Relaxed structures: Pm-3m LaZn(100) on I-4 ZnIn2Te4(100)

10 cells of LaZn(100) on 2 of ZnIn2Te4(100), with [03-1] along [010]; the film is strained by +4.8% and +4.2% in the plane and −6.4% along its normal. The learned potential PET-MAD placed the film on the substrate, for up to three pairs of terminations. DFT then relaxed up to 6 Å on each side of the interface, with the rest of the substrate held and the rest of the film rigid, and the same atoms of each slab alone.

The interface (32 In, 40 La, 64 Te and 56 Zn atoms), relaxed in r2SCAN+rVV10:
192
Lattice="12.3058 0 0 0 12.3832 0 0 0 51.2" pbc="T T F"
Te 4.676 10.902 6.643
Te 10.829 10.902 6.643
Te 1.627 7.568 6.709
Te 7.78 7.568 6.709
In 0.036 9.179 8.213
In 6.189 9.179 8.213
Zn 2.68 6.663 8.802
Zn 8.833 6.663 8.802
In 3.502 11.873 8.856
In 9.655 11.873 8.856
Te 1.449 4.566 9.791
Te 7.602 4.566 9.791
Te 4.843 1.67 9.921
Te 10.996 1.67 9.921
Te 4.487 7.923 10.151
Te 10.64 7.923 10.151
Te 1.483 10.669 10.247
Te 7.636 10.669 10.247
Zn 0.001 0.03 11.585
Zn 6.154 0.03 11.585
In 3.058 3.113 11.58
In 9.211 3.113 11.58
In 6.142 6.186 11.584
In 12.295 6.186 11.584
Te 4.524 10.746 12.886
Te 10.677 10.746 12.886
Te 1.766 7.829 13.023
Te 7.919 7.829 13.023
Te 1.31 1.637 13.204
Te 7.463 1.637 13.204
Te 4.705 4.555 13.341
Te 10.859 4.555 13.341
In 3.077 0 14.652
In 9.229 0 14.652
Zn 3.077 6.192 14.652
Zn 9.229 6.192 14.652
In 0 9.287 14.652
In 6.153 9.287 14.652
Te 1.447 4.555 15.962
Te 7.6 4.555 15.962
Te 4.843 1.637 16.099
Te 10.996 1.637 16.099
Te 4.387 7.829 16.281
Te 10.54 7.829 16.281
Te 1.629 10.746 16.418
Te 7.782 10.746 16.418
Zn 0 0 17.728
Zn 6.153 0 17.728
In 3.077 3.096 17.728
In 9.229 3.096 17.728
In 0 6.192 17.728
In 6.153 6.192 17.728
Te 4.524 10.746 19.038
Te 10.677 10.746 19.038
Te 1.766 7.829 19.175
Te 7.919 7.829 19.175
Te 1.31 1.637 19.357
Te 7.463 1.637 19.357
Te 4.705 4.555 19.494
Te 10.859 4.555 19.494
In 3.077 0 20.805
In 9.229 0 20.805
Zn 3.077 6.192 20.805
Zn 9.229 6.192 20.805
In 0 9.287 20.805
In 6.153 9.287 20.805
Te 1.447 4.555 22.115
Te 7.6 4.555 22.115
Te 4.843 1.637 22.252
Te 10.996 1.637 22.252
Te 4.387 7.829 22.434
Te 10.54 7.829 22.434
Te 1.629 10.746 22.571
Te 7.782 10.746 22.571
Zn 0 0 23.881
Zn 6.153 0 23.881
In 3.077 3.096 23.881
In 9.229 3.096 23.881
In 0 6.192 23.881
In 6.153 6.192 23.881
Te 4.524 10.746 25.191
Te 10.677 10.746 25.191
Te 1.766 7.829 25.328
Te 7.919 7.829 25.328
Te 1.31 1.637 25.51
Te 7.463 1.637 25.51
Te 4.705 4.555 25.647
Te 10.859 4.555 25.647
In 3.168 0.047 26.862
In 9.324 0.049 26.912
Zn 9.177 6.236 26.947
Zn 3.132 6.221 27.017
In 6.05 9.198 27.009
In 12.14 9.152 26.992
Te 7.474 4.567 27.889
Te 1.252 4.826 28.221
Te 4.85 1.518 28.515
Te 1.814 10.526 28.555
Te 7.645 10.912 28.649
Te 10.95 1.304 28.782
Te 4.657 7.644 28.999
Te 10.494 7.76 28.95
In 10.14 4.331 29.375
In 2.362 2.615 29.573
Zn 0.811 0.263 29.814
In 0.803 6.788 30.278
Zn 3.41 12.352 30.295
In 6.909 5.266 30.54
La 7.591 8.471 30.635
Te 7.797 2.277 30.717
La 6.173 11.93 31.359
La 3.062 9.424 31.452
Te 3.69 4.085 31.728
Te 11.975 2.991 31.831
La 10.009 0.48 31.952
Te 0.262 11.05 32.156
La 11.032 8.289 32.377
La 2.149 1.268 32.787
La 9.399 4.606 32.756
La 5.351 6.593 33.092
La 1.123 5.446 33.239
Zn 8.511 10.073 33.156
La 6.132 2.603 33.261
Zn 5.817 9.671 33.47
Zn 2.483 8.022 34.188
Zn 4.606 12.136 34.162
Zn 1.755 10.749 34.391
Zn 11.894 2.469 34.513
Zn 8.736 1.446 34.626
Zn 3.479 3.76 34.562
Zn 10.911 6.087 34.961
Zn 7.189 4.943 35.062
La 8.342 7.767 35.706
La 11.12 11.919 35.683
La 7.375 11.342 35.828
La 2.254 1.153 36.147
La 3.875 9.904 36.132
La 4.609 6.21 36.185
La 0.029 8.548 36.172
La 5.784 2.275 36.258
La 1.182 4.779 36.346
La 9.687 3.608 36.403
Zn 8.49 1.181 37.941
Zn 12.181 2.42 37.941
Zn 3.567 3.658 37.941
Zn 7.259 4.896 37.941
Zn 10.951 6.135 37.941
Zn 2.337 7.373 37.941
Zn 6.028 8.611 37.941
Zn 9.72 9.85 37.941
Zn 1.106 11.088 37.941
Zn 4.798 12.326 37.941
La 2.337 1.181 39.689
La 6.028 2.42 39.689
La 9.72 3.658 39.689
La 1.106 4.896 39.689
La 4.798 6.135 39.689
La 8.49 7.373 39.689
La 12.181 8.611 39.689
La 3.567 9.85 39.689
La 7.259 11.088 39.689
La 10.951 12.326 39.689
Zn 8.495 1.18 41.412
Zn 12.187 2.418 41.412
Zn 3.573 3.657 41.412
Zn 7.264 4.895 41.412
Zn 10.956 6.133 41.412
Zn 2.342 7.372 41.412
Zn 6.034 8.61 41.412
Zn 9.726 9.848 41.412
Zn 1.111 11.087 41.412
Zn 4.803 12.325 41.412
La 2.338 1.174 43.209
La 6.03 2.413 43.209
La 9.722 3.651 43.209
La 1.108 4.889 43.209
La 4.799 6.127 43.209
La 8.491 7.366 43.209
La 12.183 8.604 43.209
La 3.569 9.842 43.209
La 7.261 11.081 43.209
La 10.952 12.319 43.209
Zn 8.493 1.174 44.692
Zn 12.185 2.413 44.692
Zn 3.571 3.651 44.692
Zn 7.263 4.889 44.692
Zn 10.954 6.128 44.692
Zn 2.34 7.366 44.692
Zn 6.032 8.604 44.692
Zn 9.724 9.843 44.692
Zn 1.11 11.081 44.692
Zn 4.801 12.319 44.692

The strained slab of Pm-3m LaZn(100) alone (40 La and 40 Zn atoms), relaxed in r2SCAN+rVV10:
80
Lattice="12.3058 0 0 0 12.3832 0 0 0 25.6" pbc="T T F"
La 2.286 1.123 6.814
La 5.98 2.361 6.814
La 9.673 3.601 6.815
La 1.058 4.837 6.814
La 4.749 6.075 6.816
La 8.442 7.316 6.815
La 12.133 8.553 6.816
La 3.515 9.793 6.816
La 7.21 11.03 6.818
La 10.902 12.269 6.813
Zn 8.435 1.125 8.327
Zn 12.126 2.362 8.327
Zn 3.513 3.6 8.326
Zn 7.204 4.839 8.326
Zn 10.896 6.077 8.327
Zn 2.282 7.315 8.327
Zn 5.973 8.553 8.327
Zn 9.666 9.792 8.327
Zn 1.05 11.031 8.327
Zn 4.742 12.269 8.327
La 2.273 1.125 10.104
La 5.965 2.364 10.104
La 9.656 3.602 10.104
La 1.042 4.84 10.104
La 4.734 6.078 10.105
La 8.425 7.317 10.104
La 12.118 8.555 10.105
La 3.504 9.793 10.105
La 7.196 11.032 10.106
La 10.887 12.27 10.103
Zn 8.431 1.125 11.906
Zn 12.123 2.363 11.906
Zn 3.509 3.601 11.906
Zn 7.2 4.84 11.906
Zn 10.892 6.078 11.906
Zn 2.278 7.316 11.906
Zn 5.97 8.554 11.906
Zn 9.662 9.793 11.906
Zn 1.047 11.031 11.906
Zn 4.739 12.269 11.906
La 2.278 1.125 13.654
La 5.97 2.363 13.654
La 9.662 3.601 13.654
La 1.047 4.84 13.654
La 4.739 6.078 13.654
La 8.431 7.316 13.654
La 12.123 8.554 13.654
La 3.509 9.793 13.654
La 7.2 11.031 13.654
La 10.892 12.269 13.654
Zn 8.436 1.123 15.377
Zn 12.128 2.361 15.377
Zn 3.514 3.6 15.377
Zn 7.206 4.838 15.377
Zn 10.898 6.077 15.377
Zn 2.283 7.315 15.377
Zn 5.975 8.553 15.377
Zn 9.667 9.791 15.377
Zn 1.053 11.03 15.377
Zn 4.745 12.268 15.377
La 2.28 1.117 17.174
La 5.971 2.356 17.174
La 9.663 3.594 17.174
La 1.049 4.832 17.174
La 4.741 6.071 17.174
La 8.433 7.309 17.174
La 12.124 8.547 17.174
La 3.51 9.786 17.174
La 7.202 11.024 17.174
La 10.894 12.262 17.174
Zn 8.434 1.117 18.657
Zn 12.126 2.356 18.657
Zn 3.512 3.594 18.657
Zn 7.204 4.832 18.657
Zn 10.896 6.071 18.657
Zn 2.281 7.309 18.657
Zn 5.973 8.547 18.657
Zn 9.665 9.786 18.657
Zn 1.051 11.024 18.657
Zn 4.743 12.262 18.657

The strained slab of Pm-3m LaZn(100) alone (40 La and 40 Zn atoms), relaxed in r2SCAN+rVV10:
80
Lattice="12.3058 0 0 0 12.3832 0 0 0 25.6" pbc="T T F"
Zn 3.61 3.492 6.712
Zn 9.748 9.676 6.714
Zn 10.909 1.304 6.811
Zn 7.653 2.406 6.792
Zn 12.13 4.52 6.818
Zn 8.758 5.772 6.798
Zn 4.73 7.478 6.811
Zn 1.522 8.598 6.795
Zn 6.002 10.731 6.817
Zn 2.594 11.966 6.797
La 4.956 1.071 8.344
La 6.097 4.754 8.34
La 11.111 7.262 8.34
La 12.251 10.94 8.336
La 1.275 2.207 8.396
La 2.428 5.933 8.38
La 7.419 8.395 8.394
La 8.59 12.131 8.377
La 9.832 3.523 8.586
La 3.692 9.722 8.583
Zn 11.091 0.971 10.202
Zn 7.326 2.248 10.203
Zn 3.706 3.496 10.177
Zn 0.032 4.765 10.209
Zn 8.596 6.015 10.212
Zn 4.929 7.162 10.202
Zn 1.18 8.444 10.199
Zn 9.853 9.684 10.172
Zn 6.196 10.959 10.207
Zn 2.436 12.201 10.212
La 4.919 1.023 11.972
La 1.227 2.261 11.972
La 9.842 3.499 11.972
La 6.15 4.738 11.972
La 2.458 5.976 11.972
La 11.072 7.214 11.972
La 7.38 8.453 11.972
La 3.689 9.691 11.972
La 12.303 10.929 11.972
La 8.611 12.168 11.972
Zn 11.072 1.023 13.72
Zn 7.38 2.261 13.72
Zn 3.689 3.499 13.72
Zn 12.303 4.738 13.72
Zn 8.611 5.976 13.72
Zn 4.919 7.214 13.72
Zn 1.227 8.453 13.72
Zn 9.842 9.691 13.72
Zn 6.15 10.929 13.72
Zn 2.458 12.168 13.72
La 4.915 1.024 15.44
La 1.223 2.263 15.44
La 9.838 3.501 15.44
La 6.146 4.739 15.44
La 2.454 5.978 15.44
La 11.068 7.216 15.44
La 7.376 8.454 15.44
La 3.685 9.693 15.44
La 12.299 10.931 15.44
La 8.607 12.169 15.44
Zn 11.083 1.026 17.166
Zn 7.391 2.265 17.166
Zn 3.7 3.503 17.166
Zn 0.008 4.741 17.166
Zn 8.622 5.979 17.166
Zn 4.93 7.218 17.166
Zn 1.238 8.456 17.166
Zn 9.852 9.694 17.166
Zn 6.161 10.933 17.166
Zn 2.469 12.171 17.166
La 4.936 1.028 18.675
La 1.245 2.266 18.675
La 9.859 3.504 18.675
La 6.167 4.743 18.675
La 2.475 5.981 18.675
La 11.089 7.219 18.675
La 7.398 8.458 18.675
La 3.706 9.696 18.675
La 0.014 10.934 18.675
La 8.628 12.173 18.675
